Relaxed point defects in Sn3S5W (Pc)

Each is one defect in a periodic cell, named by the atoms that it adds and removes. Nearby atoms may have rearranged, and its site needn't be the most stable one. Unless it was free, the lattice is the bulk crystal's, which may come from another functional.

One interstitial S atom (S61Sn36W12, charge -2), loosely relaxed in r2SCAN+rVV10:
109
Lattice="5.7874 0 6.143 11.2514 0 -6.055 0 23.5566 0" pbc="T T T"
Sn 10.806 22.119 -5.453
S 10.323 10.107 -5.053
S 10.342 13.241 -5.084
Sn 11.654 4.183 -4.564
Sn 8.877 7.055 -4.585
S 8.911 16.834 -4.482
Sn 8.879 19.351 -4.516
S 11.867 19.072 -4.337
S 8.98 4.5 -4.205
S 11.794 6.776 -4.204
S 7.528 10.13 -3.534
S 13.191 10.111 -3.508
W 11.328 11.684 -3.543
S 13.215 13.237 -3.523
S 7.524 13.264 -3.543
S 7.828 1.2 -2.769
S 13.514 1.196 -2.759
S 10.689 22.5 -2.787
Sn 5.169 1.478 -2.412
Sn 10.869 1.487 -2.386
Sn 8.041 22.131 -2.43
Sn 13.714 22.133 -2.291
S 4.718 10.118 -2.047
S 10.386 10.135 -2.007
W 8.523 11.7 -2.018
W 14.198 11.669 -1.989
S 4.703 13.242 -2.043
S 10.395 13.262 -2.016
Sn 11.788 19.316 -1.658
Sn 3.195 4.174 -1.555
Sn 6.081 7.07 -1.553
Sn 8.943 16.471 -1.551
Sn 6.107 19.468 -1.577
Sn 8.874 4.171 -1.517
Sn 14.551 4.17 -1.491
Sn 11.76 7.073 -1.533
S 6.276 16.923 -1.43
S 9.143 19.115 -1.401
S 6.227 4.512 -1.172
S 3.389 6.76 -1.178
S 9.068 6.765 -1.155
S 11.995 16.799 -1.156
S 11.905 4.517 -1.138
S 14.747 6.76 -1.119
Sn 14.695 16.584 -1.074
S 14.812 19.236 -1.016
S 3.468 19.439 -0.917
S 1.897 10.085 -0.517
S 7.587 10.132 -0.488
W 5.707 11.681 -0.517
W 11.39 11.695 -0.487
S 1.858 13.187 -0.522
S 7.576 13.263 -0.483
S 13.27 13.254 -0.465
S 13.251 10.124 -0.445
S 3.488 15.58 -0.187
S 2.193 22.527 0.226
S 5.039 1.192 0.26
S 10.721 1.156 0.275
S 16.387 1.192 0.329
S 7.907 22.472 0.273
S 13.558 22.496 0.389
Sn 2.4 1.501 0.626
Sn 8.083 1.464 0.65
Sn 13.742 1.494 0.706
Sn 5.266 22.119 0.693
Sn 10.905 22.07 0.67
S 4.772 10.093 0.999
S 10.45 10.131 1.037
W 2.89 11.655 1.005
W 8.576 11.691 1.04
S 8.99 16.574 1.034
W 14.252 11.69 1.071
S 4.773 13.189 1.05
S 10.448 13.255 1.051
Sn 1.238 16.367 1.143
Sn 5.739 16.448 1.208
Sn 8.898 19.124 1.272
Sn 6.086 4.177 1.514
Sn 11.761 4.186 1.549
Sn 3.309 7.058 1.497
Sn 8.989 7.057 1.519
Sn 11.891 16.553 1.519
S 6.229 19.098 1.702
Sn 3.211 19.683 1.654
S 3.412 4.506 1.878
S 9.09 4.502 1.899
S 6.225 6.772 1.878
S 11.903 6.776 1.914
S 11.902 19.147 1.88
S 3.428 17.244 2.384
W 5.768 11.631 2.549
S 7.652 10.101 2.562
W 11.445 11.683 2.571
S 7.619 13.236 2.58
S 7.939 1.169 3.318
S 10.786 22.486 3.324
S 5.104 22.516 3.364
Sn 5.304 1.501 3.716
Sn 8.144 22.068 3.72
Sn 9.042 17.11 4.031
S 4.798 10.081 4.07
W 8.624 11.664 4.094
S 4.826 13.217 4.068
Sn 6.123 19.44 4.433
Sn 6.188 7.063 4.55
S 6.423 16.928 4.675
S 6.336 4.508 4.944
W 5.798 11.636 5.595

One interstitial S atom (S61Sn36W12, charge -1, atomic moments summing to 0.7 μB), relaxed in r2SCAN+rVV10:
109
Lattice="5.7874 0 6.143 11.2514 0 -6.055 0 23.5566 0" pbc="T T T"
Sn 10.814 22.15 -5.458
S 10.317 10.09 -5.056
S 10.331 13.222 -5.08
Sn 11.659 4.204 -4.562
Sn 8.877 7.06 -4.579
Sn 8.91 19.365 -4.463
S 11.898 18.986 -4.366
S 8.986 16.819 -4.276
S 8.985 4.502 -4.203
S 11.798 6.786 -4.205
S 7.52 10.111 -3.535
S 13.187 10.097 -3.509
W 11.321 11.667 -3.544
S 7.516 13.243 -3.544
S 13.203 13.222 -3.519
S 7.835 1.199 -2.782
S 13.516 1.181 -2.765
S 10.691 22.503 -2.791
Sn 5.177 1.497 -2.428
Sn 10.87 1.507 -2.404
Sn 8.042 22.156 -2.442
Sn 13.71 22.144 -2.336
S 4.71 10.104 -2.045
S 10.38 10.118 -2.007
W 8.513 11.681 -2.018
W 14.19 11.656 -1.988
S 4.699 13.225 -2.045
S 10.387 13.244 -2.016
Sn 11.818 19.319 -1.656
Sn 6.081 7.076 -1.551
Sn 6.096 19.482 -1.617
Sn 3.201 4.198 -1.549
Sn 8.879 4.199 -1.512
Sn 14.557 4.201 -1.486
Sn 11.759 7.079 -1.531
Sn 8.912 16.55 -1.541
S 6.292 16.922 -1.472
S 9.142 19.151 -1.321
S 6.228 4.516 -1.167
S 3.387 6.775 -1.178
S 9.067 6.782 -1.153
S 11.908 4.52 -1.136
S 14.746 6.779 -1.117
S 12.029 16.813 -1.109
Sn 14.679 16.601 -1.046
S 14.81 19.216 -0.967
S 3.455 19.378 -1.003
S 1.891 10.075 -0.516
S 7.577 10.113 -0.486
W 5.701 11.668 -0.515
W 11.381 11.68 -0.487
S 1.852 13.176 -0.52
S 7.569 13.243 -0.482
S 13.26 13.236 -0.462
S 13.244 10.106 -0.447
S 3.486 15.672 -0.182
S 5.046 1.19 0.243
S 2.205 22.504 0.21
S 10.725 1.173 0.261
S 16.395 1.191 0.306
S 7.899 22.473 0.256
S 13.572 22.496 0.337
Sn 2.398 1.495 0.611
Sn 8.081 1.483 0.637
Sn 5.249 22.143 0.639
Sn 10.922 22.125 0.648
Sn 13.751 1.507 0.685
S 4.763 10.084 1.002
S 10.442 10.113 1.038
W 2.882 11.646 1.007
W 8.569 11.674 1.04
S 4.763 13.181 1.047
S 10.439 13.238 1.05
W 14.244 11.671 1.07
Sn 1.171 16.35 1.114
Sn 5.778 16.447 1.209
S 9.045 16.692 1.261
Sn 8.903 19.305 1.296
Sn 6.088 4.204 1.521
Sn 3.309 7.061 1.501
Sn 8.99 7.065 1.525
Sn 11.764 4.209 1.554
Sn 11.916 16.547 1.578
Sn 3.235 19.549 1.634
S 6.233 19.082 1.664
S 3.414 4.504 1.879
S 9.092 4.505 1.902
S 6.229 6.788 1.879
S 11.905 6.79 1.915
S 11.944 19.146 1.857
S 3.446 17.078 2.456
S 7.641 10.089 2.565
W 5.759 11.626 2.551
W 11.437 11.667 2.569
S 7.615 13.221 2.579
S 7.938 1.184 3.309
S 5.101 22.491 3.322
S 10.783 22.491 3.308
Sn 5.297 1.502 3.693
Sn 8.142 22.132 3.68
Sn 8.933 17.08 4.027
S 4.794 10.072 4.07
W 8.618 11.651 4.095
S 4.817 13.205 4.072
Sn 6.126 19.452 4.391
Sn 6.189 7.07 4.554
S 6.413 16.891 4.584
S 6.338 4.51 4.944
W 5.791 11.626 5.598

One interstitial W atom (S60Sn36W13, charge +4), loosely relaxed in r2SCAN+rVV10:
109
Lattice="5.7874 0 6.143 11.2514 0 -6.055 0 23.5566 0" pbc="T T T"
Sn 10.798 22.088 -5.681
Sn 11.678 16.392 -4.928
Sn 11.623 4.198 -4.777
S 9.014 16.719 -4.681
S 10.329 10.243 -4.636
S 10.321 13.36 -4.611
S 11.851 18.931 -4.562
S 8.97 4.454 -4.434
S 11.788 6.742 -4.43
S 7.511 10.237 -3.109
S 13.178 10.208 -3.079
W 11.315 11.792 -3.094
S 7.517 13.368 -3.116
S 13.166 13.36 -3.075
S 7.875 1.072 -3.008
S 13.562 1.067 -2.96
S 10.703 22.354 -3.02
Sn 8.051 22.091 -2.659
Sn 10.889 1.444 -2.619
Sn 5.232 1.457 -2.643
Sn 13.692 22.101 -2.603
Sn 8.955 16.427 -1.924
Sn 6.021 19.396 -1.86
Sn 11.731 19.386 -1.882
Sn 6.07 7.032 -1.77
Sn 8.865 4.195 -1.738
Sn 14.535 4.187 -1.702
Sn 11.748 7.033 -1.747
S 10.363 10.234 -1.562
S 4.698 10.262 -1.582
W 8.502 11.806 -1.583
W 14.158 11.792 -1.572
S 10.378 13.349 -1.563
S 4.703 13.377 -1.603
S 3.354 18.995 -1.548
S 9.085 18.974 -1.542
S 6.193 4.449 -1.385
S 11.872 4.453 -1.362
S 3.336 6.738 -1.418
S 9.019 6.743 -1.383
S 14.696 6.735 -1.364
S 6.313 16.668 -1.445
S 11.906 16.698 -1.355
S 14.714 18.972 -1.403
Sn 14.434 16.467 -1.233
S 1.874 10.237 -0.094
W 5.703 11.834 -0.068
S 1.894 13.375 -0.071
S 7.574 13.389 -0.057
S 7.554 10.249 -0.046
S 13.242 10.229 -0.019
W 11.369 11.793 -0.039
S 13.24 13.358 -0.027
S 2.199 22.275 -0.036
S 7.917 22.344 0.024
S 13.592 22.344 0.045
S 5.086 1.074 0.054
S 10.764 1.074 0.058
S 16.455 1.052 0.106
Sn 8.136 1.474 0.445
Sn 5.327 22.12 0.372
Sn 10.975 22.105 0.407
Sn 2.477 1.518 0.467
Sn 13.802 1.461 0.466
Sn 6.583 16.605 1.038
Sn 3.073 19.869 0.955
Sn 8.952 19.566 1.101
Sn 14.606 19.479 1.24
Sn 6.076 4.189 1.304
Sn 11.752 4.199 1.331
Sn 3.258 7.009 1.259
Sn 8.939 7.028 1.296
Sn 14.615 7.038 1.318
Sn 11.825 16.422 1.309
S 6.3 19.057 1.411
S 10.421 10.245 1.499
S 4.755 10.266 1.463
W 2.847 11.79 1.462
W 8.554 11.819 1.472
W 14.242 11.8 1.499
S 4.698 13.372 1.485
S 10.432 13.359 1.486
S 3.401 4.411 1.647
S 9.05 16.789 1.584
S 11.952 18.96 1.649
S 9.083 4.442 1.684
S 6.214 6.735 1.659
S 11.895 6.748 1.691
S 3.621 16.61 1.788
W 5.041 15.327 2.859
S 7.623 10.251 3.006
W 5.759 11.814 2.993
W 11.429 11.809 3.018
S 7.638 13.402 3.007
S 7.988 1.055 3.117
S 5.122 22.259 3.077
S 10.825 22.361 3.092
Sn 8.213 22.088 3.395
Sn 5.36 1.432 3.513
Sn 6.028 19.604 4.037
Sn 6.171 7.017 4.336
Sn 8.999 16.451 4.261
Sn 8.975 4.194 4.371
S 4.808 10.264 4.517
W 8.615 11.818 4.535
S 4.77 13.387 4.499
S 6.275 16.615 4.463
S 6.298 4.43 4.72
W 5.812 11.823 6.044

One interstitial W atom (S60Sn36W13, charge +3, atomic moments summing to 2.5 μB), loosely relaxed in r2SCAN+rVV10:
109
Lattice="5.7874 0 6.143 11.2514 0 -6.055 0 23.5566 0" pbc="T T T"
Sn 10.814 22.112 -5.723
Sn 11.668 4.207 -4.813
Sn 11.74 16.383 -4.818
S 10.36 10.226 -4.608
S 10.347 13.342 -4.594
S 11.796 18.934 -4.553
S 8.999 4.473 -4.465
S 11.82 6.759 -4.455
S 7.547 10.216 -3.09
S 13.214 10.206 -3.058
W 11.345 11.781 -3.074
S 7.544 13.35 -3.09
S 13.202 13.351 -3.056
S 10.665 22.362 -3.054
S 7.848 1.092 -3.031
S 13.53 1.092 -3.011
Sn 5.199 1.461 -2.663
Sn 8.008 22.116 -2.675
Sn 13.694 22.117 -2.665
Sn 10.876 1.452 -2.642
Sn 8.877 16.437 -1.882
Sn 11.647 19.483 -1.909
Sn 8.891 4.204 -1.771
Sn 6.103 7.041 -1.803
Sn 11.782 7.039 -1.775
Sn 5.962 19.427 -1.833
Sn 14.573 4.205 -1.743
S 4.741 10.23 -1.558
W 8.535 11.785 -1.561
S 4.734 13.345 -1.574
S 9.035 18.986 -1.579
S 10.4 10.22 -1.542
W 14.196 11.783 -1.543
S 10.407 13.337 -1.538
S 3.329 18.928 -1.491
S 6.221 4.467 -1.416
S 11.902 4.465 -1.391
S 3.369 6.759 -1.448
S 9.05 6.755 -1.418
S 14.729 6.757 -1.389
S 6.278 16.696 -1.391
S 14.692 19.081 -1.402
Sn 14.363 16.617 -1.259
S 11.887 16.755 -1.313
S 1.909 10.217 -0.058
S 1.929 13.356 -0.06
S 5.062 1.092 0.012
S 10.742 1.083 0.028
S 7.586 10.22 -0.03
S 13.276 10.214 -0.001
W 5.731 11.805 -0.04
W 11.404 11.778 -0.016
S 13.272 13.347 -0.004
S 7.607 13.356 -0.025
S 2.213 22.356 -0.03
S 7.883 22.356 -0.003
S 13.57 22.358 0.027
S 16.419 1.08 0.065
Sn 5.227 22.113 0.348
Sn 2.409 1.448 0.371
Sn 8.091 1.442 0.404
Sn 13.766 1.447 0.438
Sn 10.941 22.117 0.387
Sn 6.46 16.632 1.118
Sn 3.227 19.368 1.145
Sn 8.939 19.521 1.103
Sn 3.291 7.048 1.234
Sn 6.095 4.206 1.276
Sn 11.776 4.205 1.302
Sn 8.971 7.046 1.265
Sn 14.65 7.047 1.294
Sn 14.554 19.489 1.276
Sn 11.82 16.459 1.359
S 14.675 16.715 1.357
S 4.779 10.235 1.482
S 10.467 10.217 1.518
W 2.892 11.782 1.476
W 8.594 11.776 1.498
W 14.272 11.785 1.52
S 10.458 13.334 1.514
S 4.759 13.359 1.531
S 8.974 16.783 1.505
S 6.236 19.092 1.505
S 3.425 4.475 1.618
S 9.107 4.472 1.647
S 6.247 6.761 1.631
S 3.368 16.636 1.569
S 11.927 6.757 1.66
S 11.878 19.011 1.68
S 7.668 10.2 3.03
W 5.799 11.763 3.013
W 11.463 11.783 3.042
S 7.667 13.337 3.03
W 4.843 15.444 3.021
S 5.097 22.337 3.039
S 7.955 1.075 3.076
S 10.783 22.375 3.065
Sn 5.308 1.435 3.45
Sn 8.152 22.108 3.434
Sn 8.987 16.376 4.229
Sn 6.082 19.502 4.183
Sn 9 4.207 4.34
Sn 6.208 7.044 4.308
S 4.832 10.237 4.55
S 4.826 13.36 4.51
S 6.283 16.701 4.5
W 8.654 11.779 4.557
S 6.33 4.47 4.693
W 5.843 11.8 6.068

One interstitial Sn atom (S60Sn37W12, charge +2), loosely relaxed in r2SCAN+rVV10:
109
Lattice="5.7874 0 6.143 11.2514 0 -6.055 0 23.5566 0" pbc="T T T"
Sn 10.718 22.186 -5.673
Sn 11.626 4.199 -4.766
S 10.469 10.069 -4.688
S 10.483 13.193 -4.712
Sn 11.683 16.525 -4.635
S 8.813 16.873 -4.626
S 8.972 4.476 -4.433
S 11.807 6.751 -4.409
S 11.708 19.101 -4.389
S 7.665 10.091 -3.193
S 13.34 10.064 -3.163
W 11.472 11.646 -3.179
S 7.664 13.228 -3.204
S 13.349 13.204 -3.167
S 7.761 1.201 -3.001
S 13.442 1.185 -2.981
S 10.582 22.471 -3
Sn 5.111 1.535 -2.632
Sn 10.793 1.532 -2.61
Sn 7.928 22.229 -2.628
Sn 13.618 22.206 -2.61
Sn 6.098 7.014 -1.754
Sn 5.9 19.579 -1.818
Sn 11.595 19.586 -1.772
Sn 8.863 4.209 -1.737
Sn 14.54 4.206 -1.706
Sn 11.778 7.017 -1.732
S 4.849 10.094 -1.698
W 8.657 11.667 -1.672
S 4.849 13.212 -1.679
S 10.533 13.225 -1.657
S 10.519 10.105 -1.644
W 14.324 11.629 -1.636
S 3.277 19.098 -1.586
S 8.975 19.125 -1.597
Sn 3.197 16.491 -1.505
Sn 8.919 16.525 -1.522
S 6.2 4.45 -1.374
S 3.365 6.755 -1.42
S 9.046 6.76 -1.394
S 14.724 6.757 -1.363
S 6.19 16.892 -1.441
S 14.63 19.189 -1.381
S 11.879 4.454 -1.345
S 11.784 16.909 -1.124
Sn 14.27 16.74 -0.962
S 2.056 10.057 -0.169
W 5.855 11.632 -0.17
S 2.038 13.199 -0.161
S 7.729 10.086 -0.143
S 13.383 10.08 -0.097
W 11.521 11.663 -0.125
S 7.71 13.225 -0.14
S 13.402 13.216 -0.113
S 4.969 1.174 0.04
S 2.112 22.434 0.008
S 7.792 22.464 0.04
S 10.648 1.187 0.066
S 16.329 1.163 0.1
S 13.476 22.478 0.065
Sn 2.323 1.51 0.404
Sn 8.005 1.53 0.449
Sn 5.152 22.194 0.407
Sn 10.851 22.215 0.436
Sn 13.687 1.535 0.464
S 3.202 16.814 1.144
Sn 6.409 16.759 1.059
Sn 3.116 19.525 1.102
Sn 8.855 19.588 1.114
S 8.938 16.868 1.22
Sn 6.056 4.2 1.32
Sn 11.734 4.205 1.348
Sn 3.269 7.036 1.269
Sn 8.95 7.045 1.296
Sn 14.625 7.042 1.325
S 4.909 10.067 1.365
S 10.581 10.101 1.401
W 3.032 11.629 1.36
W 8.708 11.658 1.387
W 14.392 11.651 1.418
S 4.906 13.166 1.364
S 10.575 13.223 1.403
Sn 14.492 19.58 1.395
Sn 11.692 16.575 1.543
S 3.401 4.47 1.651
S 9.08 4.478 1.682
S 6.237 6.753 1.679
S 11.915 6.758 1.709
S 6.156 19.191 1.654
S 11.796 19.155 1.737
S 7.786 10.072 2.913
W 5.904 11.617 2.902
W 11.58 11.662 2.925
S 7.756 13.212 2.924
Sn 4.667 15.514 3.039
S 7.871 1.179 3.117
S 5.014 22.468 3.08
S 10.694 22.475 3.102
Sn 5.221 1.521 3.478
Sn 8.036 22.194 3.467
Sn 8.969 4.208 4.379
Sn 6.206 7.009 4.357
S 4.949 10.065 4.44
W 8.765 11.646 4.443
Sn 6.034 19.474 4.354
S 4.966 13.133 4.473
S 6.306 4.447 4.739
S 6.279 16.832 4.878
W 5.969 11.604 5.981

One interstitial Sn atom (S60Sn37W12, charge +1, atomic moments summing to 0.6 μB), loosely relaxed in r2SCAN+rVV10:
109
Lattice="5.7874 0 6.143 11.2514 0 -6.055 0 23.5566 0" pbc="T T T"
Sn 10.726 22.163 -5.665
Sn 11.631 4.199 -4.768
S 10.462 10.091 -4.693
S 10.477 13.205 -4.72
Sn 11.718 16.501 -4.611
S 8.843 16.868 -4.547
S 8.976 4.486 -4.432
S 11.81 6.755 -4.41
S 11.747 19.088 -4.37
S 7.657 10.107 -3.194
S 13.337 10.084 -3.163
W 11.471 11.661 -3.182
S 7.656 13.239 -3.201
S 13.353 13.229 -3.171
S 7.768 1.194 -3.001
S 13.447 1.172 -2.981
S 10.588 22.481 -2.992
Sn 5.115 1.519 -2.63
Sn 10.798 1.526 -2.605
Sn 7.934 22.211 -2.621
Sn 13.621 22.181 -2.607
Sn 6.098 7.033 -1.757
Sn 5.914 19.538 -1.81
Sn 8.871 4.208 -1.737
Sn 14.551 4.202 -1.707
Sn 11.78 7.033 -1.732
S 4.834 10.106 -1.698
W 8.651 11.678 -1.672
S 4.838 13.219 -1.674
S 10.525 13.243 -1.661
Sn 11.62 19.547 -1.744
S 10.514 10.123 -1.648
W 14.322 11.655 -1.638
Sn 3.162 16.473 -1.626
Sn 8.934 16.533 -1.566
S 3.271 19.101 -1.606
S 8.972 19.142 -1.566
S 6.167 16.879 -1.476
S 6.209 4.464 -1.374
S 3.369 6.758 -1.421
S 9.047 6.761 -1.392
S 14.727 6.757 -1.362
S 11.89 4.466 -1.345
S 14.627 19.179 -1.313
S 11.768 16.911 -1.133
Sn 14.286 16.711 -0.935
S 2.044 10.073 -0.167
W 5.849 11.635 -0.167
S 2.027 13.219 -0.163
S 7.724 10.096 -0.145
S 13.377 10.101 -0.1
W 11.512 11.68 -0.129
S 7.702 13.238 -0.143
S 13.391 13.236 -0.111
S 4.971 1.162 0.042
S 2.121 22.438 0.011
S 7.796 22.47 0.046
S 10.65 1.184 0.071
S 16.334 1.151 0.1
S 13.485 22.481 0.066
Sn 2.325 1.498 0.403
Sn 5.153 22.17 0.413
Sn 10.852 22.198 0.435
Sn 8.005 1.523 0.452
Sn 13.693 1.523 0.463
Sn 6.405 16.714 1.046
S 3.198 16.765 1.006
Sn 3.149 19.44 1.094
Sn 8.849 19.543 1.146
S 8.95 16.862 1.228
Sn 6.06 4.2 1.318
Sn 11.741 4.203 1.347
Sn 3.275 7.05 1.27
Sn 8.956 7.057 1.298
Sn 14.631 7.057 1.324
S 4.9 10.077 1.368
S 10.573 10.119 1.399
W 3.031 11.648 1.357
W 8.697 11.672 1.383
W 14.382 11.667 1.416
S 4.898 13.19 1.362
S 10.566 13.234 1.405
Sn 14.518 19.542 1.433
Sn 11.691 16.576 1.555
S 3.404 4.477 1.651
S 9.084 4.485 1.682
S 6.24 6.754 1.678
S 11.918 6.762 1.706
S 6.173 19.153 1.674
S 11.818 19.159 1.737
S 7.771 10.091 2.911
W 5.885 11.641 2.898
W 11.571 11.675 2.925
S 7.745 13.225 2.921
Sn 4.569 15.578 2.975
S 7.876 1.17 3.119
S 5.02 22.465 3.087
S 10.698 22.475 3.107
Sn 5.224 1.507 3.477
Sn 8.037 22.17 3.469
Sn 8.978 4.204 4.378
Sn 6.208 7.029 4.357
S 4.936 10.082 4.434
W 8.75 11.659 4.445
Sn 6.043 19.389 4.393
S 4.954 13.177 4.457
S 6.316 4.46 4.739
S 6.259 16.784 4.918
W 5.961 11.618 5.969

S in place of one W atom (S61Sn36W11, charge -2), relaxed in r2SCAN+rVV10:
108
Lattice="5.7874 0 6.143 11.2514 0 -6.055 0 23.5566 0" pbc="T T T"
Sn 10.77 22.087 -5.46
S 10.305 10.188 -5.142
S 10.311 13.352 -5.147
Sn 8.943 7.246 -4.661
Sn 11.647 4.271 -4.577
Sn 11.651 16.311 -4.633
Sn 8.834 19.298 -4.6
S 8.989 4.583 -4.247
S 11.801 6.833 -4.224
S 8.995 16.74 -4.238
S 11.831 18.955 -4.216
S 7.525 10.214 -3.602
S 13.419 10.187 -3.588
S 7.527 13.343 -3.603
S 13.431 13.361 -3.586
S 11.812 11.784 -2.97
S 7.798 1.116 -2.804
S 13.479 1.116 -2.771
S 10.64 22.437 -2.789
Sn 5.143 1.47 -2.434
Sn 10.823 1.469 -2.403
Sn 7.984 22.085 -2.42
Sn 13.665 22.086 -2.389
S 4.753 10.221 -2.066
S 10.396 10.212 -2.108
W 8.516 11.778 -2.088
S 4.755 13.33 -2.064
S 10.393 13.356 -2.11
W 14.327 11.772 -2.041
Sn 3.205 4.254 -1.564
Sn 8.882 4.255 -1.575
Sn 6.089 7.15 -1.585
Sn 3.244 16.408 -1.581
Sn 14.561 4.269 -1.498
Sn 11.748 7.165 -1.534
Sn 8.939 16.407 -1.544
Sn 14.607 16.376 -1.522
Sn 6.037 19.286 -1.543
Sn 11.717 19.279 -1.544
S 6.227 4.549 -1.189
S 11.906 4.56 -1.152
S 3.39 6.812 -1.214
S 9.064 6.807 -1.177
S 14.753 6.834 -1.177
S 6.175 16.727 -1.187
S 3.353 19 -1.195
S 9.035 19.011 -1.172
S 11.85 16.726 -1.148
S 14.715 18.989 -1.139
S 1.922 10.244 -0.511
S 7.653 10.2 -0.531
S 13.269 10.225 -0.517
W 5.804 11.773 -0.542
W 11.356 11.783 -0.516
S 1.918 13.298 -0.509
S 7.647 13.349 -0.528
S 13.275 13.33 -0.518
S 5.014 1.115 0.239
S 2.172 22.443 0.225
S 10.695 1.115 0.267
S 16.372 1.118 0.301
S 7.85 22.439 0.25
S 13.533 22.439 0.282
Sn 2.362 1.473 0.612
Sn 8.041 1.469 0.632
Sn 5.193 22.083 0.627
Sn 13.718 1.471 0.67
Sn 10.88 22.084 0.652
W 3.105 11.772 0.947
S 4.908 10.175 0.964
S 10.475 10.205 1.008
W 8.629 11.775 1.001
W 14.258 11.777 1.029
S 4.905 13.364 0.966
S 10.468 13.351 1.014
Sn 6.091 4.26 1.505
Sn 11.79 4.287 1.533
Sn 3.323 7.14 1.475
Sn 9.001 7.124 1.51
Sn 6.128 16.417 1.504
Sn 11.808 16.42 1.53
Sn 3.225 19.279 1.494
Sn 8.925 19.31 1.515
S 3.439 16.729 1.841
S 3.414 4.542 1.865
S 9.096 4.532 1.897
S 6.229 6.815 1.869
S 11.908 6.842 1.883
S 9.115 16.754 1.873
S 6.267 19.025 1.873
S 11.957 19.015 1.915
S 7.703 10.208 2.546
W 5.844 11.771 2.492
W 11.46 11.778 2.529
S 7.702 13.339 2.548
S 7.905 1.118 3.307
S 5.067 22.44 3.3
S 10.747 22.439 3.326
Sn 5.251 1.471 3.684
Sn 8.091 22.091 3.697
S 4.907 10.211 4.032
S 4.912 13.333 4.031
W 8.665 11.773 4.079
Sn 6.197 7.161 4.551
Sn 6.133 19.286 4.564
S 6.332 4.556 4.936
S 6.271 16.72 4.896
W 5.818 11.77 5.574

S in place of one W atom (S61Sn36W11, charge -4), loosely relaxed in r2SCAN+rVV10:
108
Lattice="5.7874 0 6.143 11.2514 0 -6.055 0 23.5566 0" pbc="T T T"
Sn 10.763 22.08 -5.461
S 10.321 10.182 -5.16
S 10.347 13.315 -5.149
Sn 8.988 7.403 -4.713
Sn 11.618 16.148 -4.661
Sn 11.645 4.351 -4.58
Sn 8.848 19.222 -4.629
S 8.99 4.651 -4.261
S 11.778 6.907 -4.222
S 9.009 16.678 -4.229
S 11.833 18.888 -4.225
S 7.6 10.243 -3.554
S 13.41 10.198 -3.559
S 7.599 13.31 -3.563
S 13.406 13.309 -3.542
S 10.977 11.723 -2.911
S 7.794 1.108 -2.806
S 13.478 1.121 -2.771
S 10.639 22.445 -2.798
Sn 5.143 1.488 -2.433
Sn 10.826 1.496 -2.403
Sn 7.989 22.068 -2.412
Sn 13.656 22.087 -2.391
S 4.753 10.214 -2.079
W 14.362 11.758 -2.074
S 4.747 13.341 -2.08
W 8.774 11.793 -2.048
S 10.427 9.833 -1.922
S 10.4 13.705 -1.934
Sn 3.216 4.322 -1.56
Sn 8.898 4.287 -1.606
Sn 6.086 7.198 -1.601
Sn 14.59 16.242 -1.599
Sn 3.244 16.359 -1.606
Sn 11.712 19.267 -1.572
Sn 14.555 4.317 -1.527
Sn 11.747 7.243 -1.525
Sn 8.978 16.362 -1.516
Sn 6.029 19.232 -1.549
S 11.909 4.5 -1.168
S 6.239 4.577 -1.187
S 9.089 6.802 -1.167
S 3.418 6.865 -1.237
S 14.79 6.881 -1.234
S 6.123 16.688 -1.204
S 14.69 18.902 -1.165
S 3.32 18.973 -1.209
S 9.029 19.062 -1.187
S 11.814 16.732 -1.146
S 7.653 10.247 -0.571
S 13.249 10.256 -0.558
W 5.75 11.779 -0.568
W 11.28 11.769 -0.579
S 7.648 13.317 -0.566
S 13.252 13.276 -0.569
S 1.971 10.224 -0.517
S 1.959 13.304 -0.508
S 5.012 1.117 0.239
S 2.17 22.459 0.223
S 7.849 22.452 0.249
S 10.692 1.108 0.267
S 16.372 1.118 0.306
S 13.531 22.451 0.274
Sn 2.364 1.505 0.617
Sn 8.042 1.493 0.636
Sn 5.187 22.079 0.629
Sn 13.715 1.493 0.678
Sn 10.875 22.074 0.662
S 4.899 10.183 0.956
S 10.488 10.209 1.036
W 3.065 11.767 0.96
W 8.632 11.779 1.003
W 14.275 11.773 0.993
S 10.49 13.344 1.033
S 4.89 13.355 0.968
Sn 6.069 4.326 1.504
Sn 11.806 4.329 1.504
Sn 9.033 7.172 1.521
Sn 3.32 7.3 1.515
Sn 6.104 16.351 1.483
Sn 11.806 16.354 1.529
Sn 3.202 19.24 1.479
Sn 8.925 19.282 1.488
S 3.439 16.699 1.791
S 9.131 16.731 1.837
S 3.396 4.587 1.86
S 9.095 4.553 1.899
S 6.217 6.867 1.853
S 11.893 6.875 1.863
S 6.273 18.999 1.855
S 11.972 18.979 1.918
S 7.712 10.201 2.526
W 5.862 11.768 2.488
S 7.708 13.346 2.534
W 11.478 11.777 2.558
S 7.904 1.117 3.31
S 10.739 22.45 3.334
S 5.061 22.458 3.3
Sn 5.253 1.498 3.693
Sn 8.084 22.085 3.703
S 4.951 10.197 4.023
S 4.946 13.325 4.031
W 8.675 11.771 4.065
Sn 6.203 7.235 4.518
Sn 6.112 19.212 4.549
S 6.225 16.656 4.848
S 6.351 4.596 4.935
W 5.885 11.757 5.547
